Relaxed surfaces of SnHgAg2Te4 (P-42m)

Miller indices refer to the conventional cell with roughly a = 6.4 Å, c = 19.4 Å. A slab's termination, or an adsorbate's site, needn't be the most stable one. Unless it was free, the lattice is the bulk crystal's, which may come from another functional.

A (001) slab (6 Ag, 3 Hg, 3 Sn and 12 Te atoms), relaxed in r2SCAN+rVV10:
24
Lattice="6.4383 0 0 0 6.4383 0 0 0 33.7047" pbc="T T F"
Hg 0 3.219 8.718
Te 4.683 1.252 8.814
Te 1.755 5.186 8.814
Ag 3.219 3.219 10.287
Sn 0 0 10.691
Te 1.62 1.76 12.068
Te 4.818 4.679 12.068
Ag 3.219 0 13.457
Ag 0 3.219 13.812
Te 4.789 1.531 15.191
Te 1.65 4.908 15.191
Sn 0 0 16.852
Hg 3.219 3.219 16.852
Te 1.531 1.65 18.513
Te 4.908 4.789 18.513
Ag 3.219 0 19.893
Ag 0 3.219 20.247
Te 4.679 1.62 21.637
Te 1.76 4.818 21.637
Sn 0 0 23.014
Ag 3.219 3.219 23.418
Te 1.252 1.755 24.891
Te 5.186 4.683 24.891
Hg 3.219 0 24.987

A (214) slab (30 Ag, 15 Hg, 15 Sn and 60 Te atoms), relaxed in r2SCAN+rVV10 with the first 44 atoms held:
120
Lattice="14.3965 0 0 5.7586 22.4793 0 0 0 26.5164" pbc="T T F"
Ag 8.638 2.402 11.073
Ag 4.319 13.561 11.121
Te 13.701 0.691 11.265
Te 9.366 11.84 11.281
Sn 17.276 21.488 11.421
Ag 7.198 10.137 11.487
Te 12.254 8.436 11.671
Te 7.907 19.706 11.684
Hg 10.078 6.638 11.898
Hg 5.759 17.878 11.898
Te 15.111 4.853 12.145
Te 10.83 16.073 12.15
Ag 12.957 3.14 12.309
Sn 8.638 14.268 12.375
Te 3.575 1.42 12.487
Te 13.669 12.603 12.56
Ag 11.517 10.875 12.724
Ag 7.198 22.195 12.676
Te 16.539 9.167 12.897
Te 12.248 20.41 12.864
Sn 14.397 7.376 13.135
Hg 10.078 18.616 13.135
Te 5.045 5.573 13.352
Te 15.084 16.799 13.368
Ag 2.879 3.877 13.546
Ag 12.957 15.036 13.594
Te 7.943 2.166 13.738
Te 3.607 13.315 13.754
Sn 5.759 0.484 13.894
Ag 15.836 11.612 13.96
Te 6.496 9.911 14.144
Te 16.545 21.181 14.157
Hg 4.319 8.114 14.371
Hg 14.397 19.353 14.371
Te 9.352 6.328 14.618
Te 5.071 17.548 14.623
Ag 7.198 4.615 14.782
Sn 17.276 15.744 14.848
Te 12.213 2.895 14.96
Te 7.91 14.078 15.032
Ag 10.078 1.191 15.148
Ag 5.759 12.35 15.196
Te 6.489 21.885 15.337
Te 10.78 10.643 15.37
Te 12.78 2.256 6.954
Te 8.058 13.133 7.149
Te 6.867 20.889 7.183
Te 11.459 9.853 7.482
Te 9.555 17.543 7.815
Te 14.098 6.312 7.96
Sn 6.974 10.771 8.271
Te 12.35 13.812 8.277
Ag 11.289 0.706 8.488
Ag 14.351 0.514 8.558
Te 15.266 10.506 8.596
Ag 10.224 12.034 8.599
Hg 7.949 15.466 8.559
Te 10.899 21.686 8.605
Ag 9.227 9.132 8.7
Sn 12.644 4.226 8.802
Ag 19.337 20.122 8.786
Te 3.826 6.927 9.031
Te 13.691 18.215 9.045
Sn 8.777 19.987 8.974
Ag 13.299 8.684 9.145
Te 2.104 2.245 9.286
Te 6.658 3.457 9.411
Hg 1.909 4.963 9.402
Hg 11.712 16.308 9.393
Te 16.628 14.454 9.485
Ag 4.728 1.601 9.942
Sn 14.401 12.807 9.89
Te 15.053 22.327 10.024
Ag 2.751 9.23 10.171
Te 4.912 11.07 10.191
Ag 12.813 20.526 10.158
Te 7.881 7.61 10.522
Hg 15.413 16.709 10.493
Te 17.828 18.859 10.543
Sn 5.736 5.731 10.643
Te 10.797 4.103 10.824
Te 6.441 15.316 10.915
Sn 8.652 8.845 15.585
Hg 18.585 20.024 15.741
Te 13.509 6.979 15.8
Te 9.21 18.072 15.793
Ag 11.293 5.168 16.212
Hg 13.264 9.698 16.242
Te 12.133 14.769 16.239
Hg 8.907 20.743 16.186
Sn 14.408 1.999 16.348
Te 2.267 3.628 16.306
Ag 6.921 16.337 16.311
Ag 15.969 6.233 16.562
Ag 9.975 13.013 16.585
Te 5.079 0.186 16.721
Te 15.29 11.43 16.71
Ag 14.611 14.076 17.032
Ag 4.755 2.898 17.108
Te 3.698 7.787 17.1
Te 13.719 18.667 17.08
Hg 13.157 21.27 17.424
Te 6.864 4.466 17.575
Te 16.789 15.654 17.567
Sn 11.253 17.02 17.722
Te 9.184 0.893 17.793
Te 4.776 12.029 17.788
Ag 16.358 18.381 17.792
Ag 6.197 7.103 17.87
Ag 4.964 14.791 18.001
Te 8.333 8.7 18.341
Hg 7.351 11.304 18.437
Te 18.473 19.865 18.525
Hg 17.364 22.309 18.474
Sn 2.762 10.122 18.558
Te 11.399 4.343 18.857
Te 13.184 2.23 19.025
Te 7.288 15.716 18.972
Te 8.926 13.465 19.116
Sn 8.649 3.224 19.45

A (111) slab (18 Ag, 9 Hg, 9 Sn and 36 Te atoms), relaxed in r2SCAN+rVV10 with the first 24 atoms held:
72
Lattice="9.1052 0 0 4.5526 19.8343 0 0 0 26.6005" pbc="T T F"
Te 2.302 2.565 11.636
Te 6.803 2.565 11.636
Te 9.105 12.573 11.631
Te 4.553 12.561 11.681
Sn 9.105 4.05 11.986
Ag 4.553 4.084 11.994
Ag 6.829 14.093 12.016
Ag 11.381 14.093 12.016
Te 2.311 8.939 13.139
Te 6.795 8.939 13.139
Te 4.553 18.842 13.117
Te 9.105 18.833 13.153
Ag 2.276 0.517 13.492
Ag 6.829 0.517 13.492
Ag 4.553 10.526 13.514
Sn 9.105 10.56 13.522
Te 9.105 5.14 14.617
Te 4.553 5.155 14.551
Te 6.847 15.084 14.588
Te 11.363 15.084 14.588
Hg 2.276 6.782 14.969
Hg 6.829 6.782 14.969
Hg 4.553 16.699 14.969
Sn 9.105 16.699 14.969
Te 2.36 3.715 7.019
Te 6.745 3.715 7.019
Te 4.553 13.292 7.138
Te 9.105 13.818 7.434
Ag 6.655 14.516 8.284
Ag 11.555 14.516 8.284
Ag 9.105 3.71 8.439
Sn 4.553 4.463 8.391
Te 4.553 19.754 8.446
Te 6.872 9.958 8.501
Te 11.338 9.958 8.501
Te 4.553 0.429 8.691
Ag 2.067 1.676 9.001
Ag 7.038 1.676 9.001
Ag 9.105 11.629 9.014
Sn 4.553 11.4 9.151
Te 9.105 6.108 10.068
Te 6.871 16.29 10.294
Te 11.34 16.29 10.294
Hg 9.105 18.139 10.329
Te 4.553 6.363 10.373
Hg 2.084 8.02 10.441
Hg 7.021 8.02 10.441
Sn 4.553 17.894 10.481
Te 2.168 1.655 16.036
Te 6.937 1.655 16.036
Te 4.553 11.448 16.084
Te 9.105 11.661 16.076
Sn 4.553 3.007 16.416
Ag 6.722 13.093 16.522
Ag 11.488 13.093 16.522
Ag 9.105 3.293 16.788
Ag 9.105 9.238 17.233
Ag 6.911 19.07 17.186
Ag 11.299 19.07 17.186
Te 2.359 7.964 17.551
Te 6.746 7.964 17.551
Te 9.105 17.534 17.625
Te 4.553 17.762 17.565
Sn 4.553 9.782 18.386
Hg 2.137 5.474 18.699
Hg 6.968 5.474 18.699
Hg 9.105 14.846 18.859
Te 4.553 3.972 19.025
Te 6.603 13.802 19.183
Te 11.607 13.802 19.183
Te 9.105 3.989 19.452
Sn 4.553 15.788 19.689

A (113) slab (18 Ag, 9 Hg, 9 Sn and 36 Te atoms), relaxed in r2SCAN+rVV10 with the first 24 atoms held:
72
Lattice="9.1052 0 0 4.5526 23.6476 0 0 0 22.9043" pbc="T T F"
Te 9.105 23.603 10.917
Te 2.311 3.992 11.026
Te 6.795 3.992 11.026
Te 4.553 7.896 11.031
Te 9.105 7.926 10.989
Te 2.294 11.775 10.956
Te 6.811 11.775 10.956
Te 4.553 15.789 11.03
Te 9.105 15.81 11
Te 6.803 19.664 10.96
Te 11.407 19.664 10.96
Te 4.553 23.563 10.972
Sn 9.105 20.909 11.841
Hg 2.276 1.306 11.914
Hg 6.829 1.306 11.914
Ag 2.276 9.191 11.916
Ag 6.829 9.191 11.916
Sn 4.553 13.13 11.914
Hg 9.105 13.13 11.914
Ag 6.829 17.069 11.913
Ag 11.381 17.069 11.913
Ag 4.553 20.938 11.861
Ag 4.553 5.323 11.967
Sn 9.105 5.351 11.988
Te 4.553 2.5 7.214
Te 9.105 2.621 7.159
Te 2.289 6.654 7.187
Te 6.816 6.654 7.187
Te 4.553 10.485 7.17
Te 6.871 14.444 7.156
Te 11.339 14.444 7.156
Te 9.105 18.356 7.159
Te 6.804 22.343 7.158
Te 11.406 22.343 7.158
Te 4.553 18.55 7.541
Te 9.105 10.528 7.713
Hg 2.374 3.965 8.081
Hg 6.731 3.965 8.081
Hg 4.553 15.828 8.098
Sn 4.553 23.635 8.104
Ag 9.105 23.558 8.108
Ag 9.105 7.852 8.211
Ag 2.346 11.843 8.16
Ag 6.759 11.843 8.16
Sn 9.105 15.773 8.192
Ag 6.933 19.749 8.17
Ag 11.278 19.749 8.17
Sn 4.553 7.923 8.25
Te 2.078 9.236 14.698
Te 7.027 9.236 14.698
Te 6.674 17.182 14.699
Te 11.536 17.182 14.699
Te 4.553 20.742 14.666
Te 9.105 20.924 14.741
Te 2.374 1.435 14.79
Te 6.731 1.435 14.79
Te 4.553 5.06 14.772
Te 9.105 5.308 14.79
Te 9.105 13.081 14.751
Te 4.553 13.154 14.75
Hg 4.553 10.352 14.946
Ag 9.105 2.639 14.99
Ag 2.382 6.591 15.026
Ag 6.724 6.591 15.026
Ag 6.866 14.534 14.958
Ag 11.344 14.534 14.958
Hg 6.716 22.382 14.976
Hg 11.495 22.382 14.976
Ag 9.105 18.202 15.077
Sn 9.105 10.615 16.229
Sn 4.553 2.684 16.321
Sn 4.553 18.222 16.295

A (213) slab (24 Ag, 12 Hg, 12 Sn and 48 Te atoms), relaxed in r2SCAN+rVV10 with the first 48 atoms held:
96
Lattice="14.3965 0 0 -2.8793 21.1491 0 0 0 23.7091" pbc="T T F"
Te 3.61 17.68 9.828
Ag -1.44 19.475 9.849
Te 3.575 0.041 9.862
Ag 12.957 1.769 9.886
Te 0.714 3.49 9.923
Hg 10.078 5.292 9.887
Te 12.254 7.103 9.871
Ag 7.198 8.815 9.888
Te 9.366 10.53 9.882
Ag 4.319 12.258 9.924
Te 6.446 14.035 9.906
Hg 1.44 15.867 9.887
Sn 2.879 20.095 11.149
Te 7.943 0.635 11.191
Ag 2.879 2.357 11.2
Te 5.045 4.064 11.206
Sn 0 5.88 11.201
Te 2.142 7.687 11.175
Ag 11.517 9.403 11.202
Te -0.728 11.138 11.241
Te 10.83 14.632 11.24
Hg 5.759 16.455 11.201
Te 7.907 18.295 11.202
Sn 8.638 12.814 11.253
Te 12.213 1.217 12.49
Ag 7.198 2.945 12.514
Hg 4.319 6.468 12.515
Te 6.496 8.279 12.499
Ag 1.44 9.991 12.516
Te 3.607 11.706 12.51
Te 0.687 15.211 12.534
Hg 10.078 17.043 12.515
Te -2.149 18.856 12.456
Ag 7.198 20.651 12.477
Te 9.352 4.666 12.552
Ag -1.44 13.434 12.552
Sn 0 0.122 13.777
Te 2.184 1.811 13.819
Ag 11.517 3.533 13.828
Te -0.714 5.24 13.834
Sn 8.638 7.056 13.829
Te 10.78 8.863 13.803
Ag 5.759 10.579 13.83
Hg 0 17.631 13.829
Te 2.149 19.471 13.83
Te 7.91 12.314 13.869
Sn 2.879 13.99 13.881
Te 5.071 15.808 13.868
Te 6.879 2.831 7.007
Te 4.167 6.192 7.039
Te 1.149 9.869 6.954
Te -1.588 13.103 7.007
Te 6.867 20.204 7.005
Te 9.842 16.922 7.118
Hg 2.268 4.925 8.32
Ag 10.955 11.816 8.282
Hg 8.135 15.372 8.336
Ag 5.607 1.027 8.434
Te 8.134 6.71 8.431
Ag -0.237 8.149 8.361
Te 11.006 20.781 8.429
Ag 8.745 1.367 8.526
Te 2.422 13.648 8.495
Te -0.52 17.268 8.544
Te 10.904 3.011 8.57
Ag 2.795 8.253 8.551
Sn 8.829 19.15 8.593
Sn 6.086 4.88 8.691
Sn 0.299 11.857 8.711
Hg 12.067 15.243 8.7
Ag 4.849 19.919 8.753
Te 4.973 9.894 8.881
Ag 1.831 4.461 14.493
Hg 13.25 7.863 14.501
Ag 10.455 11.521 14.454
Ag 7.554 14.907 14.511
Hg 4.69 18.548 14.479
Ag 4.555 0.841 14.596
Te 6.516 2.516 15.189
Te 0.809 9.583 15.212
Te 6.678 20.242 15.208
Te 3.84 6.118 15.275
Te 12.473 13.08 15.269
Te 9.617 16.448 15.252
Ag 6.33 5.178 15.794
Ag 0.563 12.267 15.816
Hg 9.246 19.091 15.817
Te 10.414 3.705 16.456
Te 8.807 5.975 16.548
Te 4.628 10.741 16.453
Te -0.213 17.013 16.512
Te 10.947 21.087 16.458
Te 3.018 13.002 16.638
Sn 8.52 1.456 16.867
Sn 2.836 8.397 16.86
Sn 11.952 15.406 16.934

A (212) slab (24 Ag, 12 Hg, 12 Sn and 48 Te atoms), relaxed in r2SCAN+rVV10 with the first 35 atoms held:
96
Lattice="14.3965 0 0 2.8793 20.1453 0 0 0 25.425" pbc="T T F"
Te 6.454 18.646 10.849
Te 5.031 8.5 10.905
Ag 12.957 0.211 11.098
Sn 14.397 10.16 11.135
Te 0.714 1.912 11.36
Te 2.192 11.964 11.359
Hg 10.078 3.704 11.559
Hg 11.517 13.776 11.559
Te 12.254 5.502 11.78
Te 13.666 15.601 11.8
Ag 7.198 7.196 12.019
Sn 8.638 17.393 11.982
Te 9.366 8.897 12.238
Te 10.822 19.062 12.244
Ag 2.879 0.623 12.478
Ag 4.319 10.605 12.505
Te 5.045 2.314 12.707
Te 6.446 12.37 12.718
Sn 14.397 4.115 12.938
Hg 15.836 14.188 12.938
Te 2.142 5.91 13.148
Te 3.61 15.994 13.117
Ag 11.517 7.608 13.399
Ag 12.957 17.771 13.372
Te 15.092 19.469 13.608
Te 13.669 9.323 13.664
Ag 7.198 1.034 13.857
Sn 8.638 10.983 13.894
Te 9.352 2.735 14.119
Te 10.83 12.787 14.119
Hg 4.319 4.527 14.318
Hg 5.759 14.599 14.318
Te 6.496 6.325 14.539
Te 7.907 16.424 14.559
Sn 2.879 18.216 14.742
Te 3.327 10.702 7.27
Te 13.833 4.367 7.449
Te 15.306 14.681 7.538
Te 11.137 7.998 7.754
Te 12.583 18.097 7.86
Sn 11.146 3.78 8.042
Te 6.723 1.588 8.198
Te 7.879 11.161 8.373
Hg 13.613 12.999 8.634
Ag 9.621 6.1 8.724
Sn 5.433 10.051 8.748
Hg 3.109 13.088 8.807
Te 5.122 14.93 8.842
Te 3.789 4.852 8.884
Ag 12.876 6.38 9.204
Hg 1.357 3.619 9.267
Te 15.015 8.231 9.283
Sn 14.505 16.791 9.317
Te 16.698 18.395 9.357
Ag 9.579 9.287 9.527
Ag 10.566 17.401 9.46
Ag 8.446 19.739 9.466
Ag 11.42 20.123 9.624
Te 10.867 1.578 9.915
Te 12.015 11.389 10.006
Sn 5.71 3.266 10.15
Hg 6.89 13.267 10.051
Te 9.304 15.169 10.384
Te 7.859 5.09 10.465
Ag 2.681 6.875 10.547
Ag 4.212 16.841 10.559
Ag 1.412 7.959 14.861
Te 3.569 9.751 14.997
Te 4.959 20.037 15.043
Hg 10.464 15.422 15.126
Ag 11.362 1.282 15.352
Te 14.969 13.095 15.405
Te 13.576 3.197 15.461
Ag 12.782 11.244 15.456
Ag 6.023 8.822 15.582
Ag 7.274 18.84 15.557
Sn 8.637 4.874 15.669
Te 10.635 6.797 15.949
Ag 1.737 2.44 16.02
Te 12.489 16.956 16.034
Te 6.486 0.124 16.381
Hg 13.233 5.786 16.364
Te 8.232 10.167 16.517
Hg 15.172 15.567 16.452
Ag 10.872 9.454 16.788
Ag 6.55 12.164 16.797
Sn 2.807 11.78 16.919
Te 4.697 13.992 16.871
Te 3.792 3.827 16.957
Ag 6.191 2.707 17.211
Te 14.812 7.71 17.44
Te 16.617 17.624 17.355
Te 10.316 1.228 17.923
Te 13.231 9.974 17.895
Sn 11.362 19.021 17.949
Te 8.621 3.43 18.181

A (110) slab (18 Ag, 9 Hg, 9 Sn and 36 Te atoms), relaxed in r2SCAN+rVV10 with the first 24 atoms held:
72
Lattice="9.1052 0 0 0 19.3047 0 0 0 25.8157" pbc="T T F"
Sn 0 0 11.753
Hg 4.553 0 11.753
Te 2.302 4.783 11.753
Te 6.803 4.783 11.753
Sn 0 6.308 11.753
Ag 4.553 6.343 11.753
Te 2.311 11.332 11.753
Te 6.795 11.332 11.753
Sn 0 12.997 11.753
Ag 4.553 12.962 11.753
Te 2.258 17.645 11.753
Te 6.847 17.645 11.753
Te 0 1.66 14.011
Te 4.553 1.66 14.047
Ag 2.276 3.215 14.029
Ag 6.829 3.215 14.029
Te 4.553 7.973 13.995
Hg 2.276 9.652 14.029
Hg 6.829 9.652 14.029
Te 4.553 14.522 14.003
Ag 2.276 16.09 14.029
Ag 6.829 16.09 14.029
Te 0 7.973 14.063
Te 0 14.522 14.055
Te 2.359 11.247 6.908
Te 6.746 11.247 6.908
Sn 4.553 13.153 6.946
Te 2.317 4.741 7.002
Te 6.789 4.741 7.002
Te 2.431 17.522 7.114
Te 6.674 17.522 7.114
Sn 4.553 0.131 7.16
Ag 0 12.367 7.719
Hg 0 18.661 7.767
Ag 0 5.823 7.938
Sn 4.553 5.907 7.975
Hg 2.192 9.907 9.266
Hg 6.913 9.907 9.266
Ag 2.27 3.284 9.396
Ag 6.835 3.284 9.396
Te 0 14.513 9.426
Te 0 1.629 9.472
Te 4.553 1.695 9.545
Te 0 8.033 9.54
Te 4.553 14.469 9.487
Ag 2.325 16.059 9.461
Ag 6.781 16.059 9.461
Te 4.553 8.122 9.599
Te 2.156 4.915 16.248
Te 6.95 4.915 16.248
Te 2.125 11.444 16.227
Te 6.981 11.444 16.227
Sn 4.553 6.287 16.289
Sn 4.553 12.922 16.256
Te 2.21 17.706 16.261
Te 6.895 17.706 16.261
Sn 4.553 19.256 16.289
Hg 0 0.265 16.539
Ag 0 6.693 16.599
Ag 0 13.383 16.583
Ag 2.414 2.767 17.856
Ag 6.691 2.767 17.856
Hg 2.182 9.267 17.94
Hg 6.923 9.267 17.94
Ag 2.342 15.545 17.883
Ag 6.763 15.545 17.883
Te 4.553 7.892 18.595
Te 4.553 1.331 18.663
Te 0 1.868 18.718
Te 4.553 14.181 18.672
Te 0 14.72 18.886
Te 0 8.045 18.993

A (112) slab (18 Ag, 9 Hg, 9 Sn and 36 Te atoms), relaxed in r2SCAN+rVV10 with the first 28 atoms held:
72
Lattice="9.1052 0 0 0 21.3442 0 0 0 26.7736" pbc="T T F"
Te 2.258 12.075 11.318
Te 6.847 12.075 11.318
Ag 2.276 17.455 11.338
Ag 6.829 17.455 11.338
Te 4.553 8.29 12.021
Sn 0 13.576 12.026
Hg 4.553 13.576 12.026
Te 0 8.268 12.067
Te 2.242 4.423 12.742
Te 6.863 4.423 12.742
Ag 2.276 9.697 12.713
Ag 6.829 9.697 12.713
Te 0 0.428 13.337
Te 4.553 0.399 13.399
Ag 0 5.897 13.437
Sn 4.553 5.929 13.452
Hg 2.276 1.933 14.084
Hg 6.829 1.933 14.084
Te 2.302 17.902 14.066
Te 6.803 17.902 14.066
Sn 0 19.281 14.717
Ag 4.553 19.313 14.732
Te 0 14.114 14.776
Te 4.553 14.099 14.809
Te 2.294 10.133 15.435
Te 6.811 10.133 15.435
Ag 2.276 15.513 15.456
Ag 6.829 15.513 15.456
Te 2.452 13.653 7.217
Te 6.653 13.653 7.217
Te 0 9.933 7.79
Sn 4.553 15.404 7.951
Te 4.553 9.984 8.225
Hg 0 14.467 8.227
Te 2.252 6.234 8.482
Te 6.853 6.234 8.482
Ag 2.23 11.262 8.661
Ag 6.875 11.262 8.661
Te 4.553 2.309 9.17
Te 0 2.225 9.283
Ag 4.553 7.486 9.361
Sn 0 7.643 9.361
Te 2.297 19.821 9.847
Te 6.808 19.821 9.847
Hg 2.199 3.774 9.883
Hg 6.907 3.774 9.883
Te 0 15.999 10.633
Ag 0 21.163 10.594
Sn 4.553 21.233 10.571
Te 4.553 16.041 10.725
Sn 4.553 11.605 16.149
Te 4.553 6.289 16.23
Te 0 6.065 16.26
Ag 2.192 7.602 16.307
Ag 6.913 7.602 16.307
Hg 0 11.713 16.369
Te 2.179 2.455 16.909
Te 6.927 2.455 16.909
Ag 4.553 3.686 16.863
Te 0 19.694 17.55
Hg 2.43 21.164 17.537
Hg 6.675 21.164 17.537
Te 4.553 19.451 17.566
Sn 0 3.983 18.189
Te 2.407 15.888 18.217
Te 6.698 15.888 18.217
Ag 0 17.053 18.243
Ag 2.352 13.257 18.787
Ag 6.753 13.257 18.787
Te 4.553 11.685 18.883
Te 0 11.989 19.084
Sn 4.553 17.197 19.59

A (221) slab (30 Ag, 15 Hg, 15 Sn and 60 Te atoms), relaxed in r2SCAN+rVV10 with the first 44 atoms held:
120
Lattice="9.1052 0 0 4.5526 38.877 0 0 0 25.5502" pbc="T T F"
Ag 4.553 24.405 10.789
Sn 9.105 24.37 10.785
Te 4.553 6.589 10.946
Te 9.105 6.581 11.014
Hg 2.276 8.253 11.177
Hg 6.829 8.253 11.177
Te 6.795 29.36 11.373
Te 11.416 29.36 11.373
Ag 4.553 30.978 11.564
Sn 9.105 31.013 11.568
Te 4.553 13.092 11.721
Te 9.105 13.086 11.772
Ag 2.276 14.646 11.93
Ag 6.829 14.646 11.93
Te 6.847 35.629 12.113
Te 11.363 35.629 12.113
Hg 4.553 37.278 12.307
Sn 9.105 37.278 12.307
Te 4.553 19.486 12.519
Te 9.105 19.49 12.483
Ag 6.829 21.032 12.683
Ag 11.381 21.032 12.683
Te 2.251 3.151 12.867
Te 6.855 3.151 12.867
Sn 4.553 4.665 13.046
Ag 9.105 4.7 13.05
Te 4.553 25.761 13.207
Te 9.105 25.753 13.275
Hg 6.829 27.425 13.437
Hg 11.381 27.425 13.437
Te 2.242 9.655 13.634
Te 6.863 9.655 13.634
Sn 4.553 11.308 13.829
Ag 9.105 11.273 13.825
Te 4.553 32.264 13.982
Te 9.105 32.258 14.033
Ag 6.829 33.818 14.191
Ag 11.381 33.818 14.191
Te 2.294 15.924 14.373
Te 6.811 15.924 14.373
Sn 4.553 17.573 14.568
Hg 9.105 17.573 14.568
Te 9.105 38.662 14.744
Te 4.553 38.657 14.78
Te 9.105 13.194 7.189
Te 4.553 13.664 7.483
Te 6.656 35.964 7.646
Te 11.554 35.964 7.646
Te 9.105 19.588 7.735
Te 4.553 20.184 7.743
Sn 4.553 37.825 7.894
Te 2.26 3.571 8.042
Te 6.845 3.571 8.042
Ag 2.106 14.536 8.183
Ag 6.999 14.536 8.183
Hg 9.105 37.045 8.378
Te 4.553 26.092 8.491
Ag 6.984 20.984 8.642
Ag 11.226 20.984 8.642
Te 9.105 26.123 8.603
Te 2.29 10.018 9.02
Te 6.815 10.018 9.02
Ag 4.553 4.556 9.128
Sn 9.105 4.582 9.107
Ag 4.553 11.679 9.321
Te 9.105 32.591 9.333
Sn 9.105 11.575 9.431
Hg 6.728 27.355 9.463
Hg 11.482 27.355 9.463
Te 4.553 32.738 9.497
Hg 4.553 18.456 9.822
Ag 6.843 34.128 9.775
Ag 11.367 34.128 9.775
Te 2.353 16.556 9.948
Te 6.752 16.556 9.948
Sn 9.105 18.094 10.047
Te 4.553 0.299 10.235
Te 9.105 0.368 10.333
Ag 2.289 1.97 10.346
Ag 6.816 1.97 10.346
Te 6.798 22.842 10.585
Te 11.412 22.842 10.585
Ag 2.256 1.382 15.04
Ag 6.85 1.382 15.04
Te 6.951 22.455 15.069
Te 11.259 22.455 15.069
Sn 4.553 23.82 15.29
Te 4.553 6.116 15.442
Te 9.105 6.212 15.391
Ag 9.105 29.97 15.459
Ag 9.105 24.158 15.651
Hg 2.362 7.967 15.919
Hg 6.743 7.967 15.919
Ag 2.281 13.695 15.9
Ag 6.824 13.695 15.9
Te 6.708 28.85 15.889
Te 11.503 28.85 15.889
Hg 9.105 36.218 16.183
Te 4.553 12.292 16.421
Te 9.105 12.342 16.373
Ag 2.358 20.097 16.361
Ag 6.747 20.097 16.361
Sn 4.553 30.813 16.442
Te 6.688 34.968 16.712
Te 11.522 34.968 16.712
Ag 4.553 3.753 16.796
Sn 9.105 3.853 16.78
Te 9.105 18.934 16.983
Sn 4.553 36.857 16.983
Te 4.553 18.675 17.069
Hg 6.935 26.501 17.31
Hg 11.275 26.501 17.31
Te 2.235 2.563 17.583
Te 6.87 2.563 17.583
Te 4.553 25.025 17.805
Ag 4.553 9.938 17.86
Te 9.105 25.157 18.214
Te 2.163 8.803 18.496
Te 6.942 8.803 18.496
Sn 9.105 10.74 18.768

A (114) slab (24 Ag, 12 Hg, 12 Sn and 48 Te atoms), relaxed in r2SCAN+rVV10 with the first 40 atoms held:
96
Lattice="9.1052 0 0 0 26.5384 0 0 0 28.15" pbc="T T F"
Te 2.294 9.711 11.532
Te 6.811 9.711 11.532
Ag 4.553 3.181 11.63
Sn 0 3.206 11.654
Ag 2.276 7.018 12.121
Ag 6.829 7.018 12.121
Te 0 13.701 12.141
Te 4.553 13.676 12.167
Te 2.302 17.522 12.641
Te 6.803 17.522 12.641
Hg 0 10.919 12.671
Sn 4.553 10.919 12.671
Te 0 21.428 13.149
Ag 2.276 14.82 13.221
Ag 6.829 14.82 13.221
Te 4.553 21.381 13.199
Sn 0 18.631 13.688
Ag 4.553 18.657 13.712
Te 2.242 25.41 13.823
Te 6.863 25.41 13.823
Te 4.553 2.771 14.338
Hg 2.276 22.626 14.327
Hg 6.829 22.626 14.327
Te 0 2.736 14.375
Te 2.258 6.587 14.843
Te 6.847 6.587 14.843
Ag 0 0.057 14.942
Sn 4.553 0.082 14.966
Ag 2.276 3.894 15.432
Ag 6.829 3.894 15.432
Te 0 10.552 15.479
Te 4.553 10.577 15.453
Sn 0 7.795 15.983
Hg 4.553 7.795 15.983
Te 2.251 14.398 15.953
Te 6.855 14.398 15.953
Ag 2.276 11.696 16.533
Ag 6.829 11.696 16.533
Te 0 18.257 16.511
Te 4.553 18.304 16.461
Te 2.526 5.782 7.096
Te 6.937 5.58 7.228
Te 4.658 9.422 7.701
Te 2.248 13.089 8.114
Te 6.893 13.147 8.113
Te 0.063 9.311 8.153
Ag 0.078 6.618 8.345
Sn 4.826 6.772 8.46
Te 0.063 16.886 8.707
Hg 2.412 3.752 8.771
Ag 2.412 10.455 8.871
Ag 6.873 10.526 8.879
Te 4.57 17.012 9.017
Te 6.878 20.667 9.205
Te 2.348 20.77 9.228
Hg 4.553 14.271 9.338
Sn 0.026 14.208 9.38
Te 4.775 24.523 9.786
Te 9.054 24.463 9.764
Ag 6.96 17.994 9.902
Ag 2.227 18.093 9.91
Te 6.867 2.147 10.346
Ag 0.025 21.78 10.367
Sn 4.649 21.783 10.35
Te 2.253 1.839 10.609
Hg 2.323 25.015 10.926
Te 0.018 5.918 11.049
Hg 7.091 25.977 10.996
Te 4.555 5.906 11.118
Sn 4.533 15.474 17.015
Hg 2.257 19.749 17.038
Hg 6.847 19.76 17.032
Te 2.207 22.448 17.204
Te 6.937 22.459 17.206
Ag 9.082 15.326 17.301
Ag 4.568 23.63 17.588
Te 0.056 26.065 17.691
Te 4.572 26.3 17.727
Ag 6.963 0.994 18.102
Ag 2.208 1.051 18.147
Te 2.537 3.704 18.229
Te 6.716 3.661 18.228
Hg 0.063 4.77 18.627
Te 4.647 7.507 18.791
Te 0.049 7.602 18.771
Sn 0.025 23.501 18.882
Ag 2.373 8.948 19.062
Ag 6.834 9.033 19.121
Te 2.615 11.595 19.288
Te 7.25 11.664 19.312
Ag 4.948 12.99 19.705
Te 4.392 15.696 19.82
Sn 4.64 4.856 19.918
Hg 7.047 15.444 19.876
Te 0.565 15.38 20.022
Sn 0.429 12.535 20.853
